Relaxed structures from a DFT study of the etch step (*CH2)(*O)2SiF + H2O(g) → (*O)2SiF(OH) + *CH3 (H2O breaking the Si-C back bond; CH2 in place of one of the site's O neighbours) on α-cristobalite SiO2(101) with 4.9 single silanols per nm²

They can include metastable forms and reference structures, such as a clean host or a free molecule. Learned potentials proposed many of the starting structures, and made any amorphous part.

A slab (CFH19O63Si32), relaxed in r2SCAN+rVV10 with the first 40 atoms held:
116
Lattice="12.8567 0 0 -2.0524 12.6918 0 0 0 22.5" pbc="T T F"
H 7.08 2.814 6
H 3.353 5.987 6
H -0.375 9.16 6
H 8.755 12.333 6
H 1.73 0.184 6.474
H 10.859 3.357 6.474
H 7.132 6.53 6.474
H 3.405 9.703 6.474
O 5.86 1.102 7.332
O 2.133 4.275 7.332
O 11.262 7.448 7.332
O 7.535 10.621 7.332
Si 6.589 2.542 7.355
Si 2.862 5.715 7.355
Si -0.866 8.888 7.355
Si 8.264 12.061 7.355
Si 2.254 0.294 7.843
O 9.266 0.518 7.774
Si 11.383 3.467 7.843
O 5.539 3.691 7.774
Si 7.656 6.64 7.843
O 1.812 6.864 7.774
Si 3.929 9.813 7.843
O 10.942 10.037 7.774
O 0 2.816 7.898
O 9.129 5.989 7.898
O 5.402 9.162 7.898
O 1.675 12.335 7.898
Si 5.232 0.017 8.345
O 2.383 1.84 8.29
Si 1.505 3.19 8.345
O 11.512 5.013 8.29
Si 10.634 6.363 8.345
O 7.785 8.186 8.29
Si 6.907 9.536 8.345
O 4.058 11.358 8.29
O 7.806 2.577 8.414
O 4.078 5.75 8.414
O 0.351 8.923 8.414
O 9.48 12.096 8.414
Si 9.104 1.716 8.85
O 10.41 2.666 8.85
Si 10.769 11.241 8.849
Si 5.376 4.89 8.851
O 6.676 5.849 8.861
Si 1.648 8.054 8.854
O 2.948 9.02 8.869
O -0.771 12.18 8.865
O 1.63 3.942 9.764
O 10.721 7.044 9.802
O 6.867 10.16 9.849
O 5.245 0.552 9.882
O 5.211 4.272 10.338
O 1.466 7.387 10.317
O 10.448 10.737 10.348
O 8.951 1.157 10.362
O 0.487 2.122 11.132
Si 1.055 3.627 11.222
O 9.007 5.664 11.207
Si 10.039 6.899 11.245
Si 4.533 0.285 11.308
O 5.508 8.488 11.342
Si 6.279 9.909 11.333
O 1.618 11.608 11.252
O 3.611 1.568 11.643
O -0.109 4.678 11.589
O 9.214 8.226 11.591
Si 9.682 1.646 11.733
O 9.827 3.264 11.722
O 11.138 0.951 11.845
Si 5.77 4.462 11.848
Si 11.024 10.907 11.846
O 5.303 11.116 11.807
Si 1.922 7.587 11.859
O -0.458 10.084 11.896
O 7.268 3.875 12.025
O 3.42 7.053 12.114
Si 8.784 4.408 12.197
O 5.818 6.025 12.224
O 1.881 9.148 12.197
O -1.493 12.439 12.23
Si -0.186 1.173 12.251
O 2.233 3.733 12.325
Si 1.039 10.506 12.304
O 11.179 6.685 12.373
Si 4.969 7.388 12.416
O 7.451 9.954 12.439
O 5.597 0.138 12.541
Si 3.449 2.748 12.74
Si -0.373 5.798 12.726
O 4.807 3.615 12.842
O 0.915 6.762 12.827
Si 8.822 9.209 12.808
O 9.987 10.32 12.937
Si 4.44 11.59 13.085
H 7.744 1.397 13.219
C 8.807 1.16 13.255
H 8.995 0.095 13.389
F 3.54 10.368 13.521
O -0.054 1.9 13.71
O 9.05 4.809 13.749
O 1.006 11.151 13.802
O 5.141 7.931 13.929
H 9.979 4.853 14.022
H 9.262 1.696 14.092
H 0.835 1.868 14.099
O -0.76 5.053 14.125
O 2.985 2.1 14.166
H -0.426 4.152 14.231
O 8.518 8.414 14.189
H 6.036 8.017 14.275
H 3.37 1.251 14.405
H 1.674 10.806 14.399
H 9.098 7.7 14.462
O 5.109 11.877 14.522
H 5.642 12.659 14.659
